Relaxed crystal structures

Zn3WO6 (R-3), relaxed in HSE06:
{"group": "R-3", "cell": {"a": 8.665, "c": 10.274}, "sites": [["W", "3a", 0, 0, 0], ["W", "3b", 0, 0, 0.5], ["Zn", "18f", 0.0404, 0.2711, 0.2137], ["O", "18f", 0.0254, 0.1941, 0.3968], ["O", "18f", 0.1806, 0.1731, 0.1115]]}

La3ScO6 (P21/c), relaxed in HSE06:
{"group": "P2_1/c", "cell": {"a": 5.833, "b": 6.069, "c": 10.445, "beta": 124.81}, "sites": [["La", "2a", 0, 0, 0], ["La", "4e", 0.228, 0.0491, 0.7469], ["Sc", "2d", 0.5, 0, 0.5], ["O", "4e", 0.1451, 0.1822, 0.4346], ["O", "4e", 0.2421, 0.7112, 0.4213], ["O", "4e", 0.4013, 0.0657, 0.2682]]}

La3SbO6 (Cmc21), relaxed in HSE06:
{"group": "Cmc2_1", "cell": {"a": 9.395, "b": 11.818, "c": 6.231}, "sites": [["La", "8b", 0.1967, 0.1075, 0.42], ["La", "4a", 0, 0.4006, 0.3785], ["Sb", "4a", 0, 0.1757, 0.9617], ["O", "8b", 0.1547, 0.2568, 0.107], ["O", "8b", 0.1624, 0.5125, 0.1494], ["O", "4a", 0, 0.0384, 0.1463], ["O", "4a", 0, 0.2186, 0.4972]]}

La3BiO6 (P-3m1), relaxed in HSE06:
{"group": "P-3m1", "cell": {"a": 7.803, "c": 6.08}, "sites": [["Bi", "2d", "1/3", "2/3", 0.7387], ["La", "6i", 0.832, 0.168, 0.7586], ["O", "2d", "1/3", "2/3", 0.3683], ["O", "6i", 0.8318, 0.1682, 0.3545], ["O", "1a", 0, 0, 0], ["O", "3e", 0.5, 0, 0]]}

Ba3WO6 (P21/c), relaxed in HSE06:
{"group": "P2_1/c", "cell": {"a": 6.131, "b": 6.291, "c": 10.747, "beta": 125.51}, "sites": [["Ba", "2a", 0, 0, 0], ["Ba", "4e", 0.2357, 0.0394, 0.7473], ["W", "2d", 0.5, 0, 0.5], ["O", "4e", 0.2079, 0.1747, 0.4593], ["O", "4e", 0.2731, 0.752, 0.4407], ["O", "4e", 0.3827, 0.04, 0.2919]]}
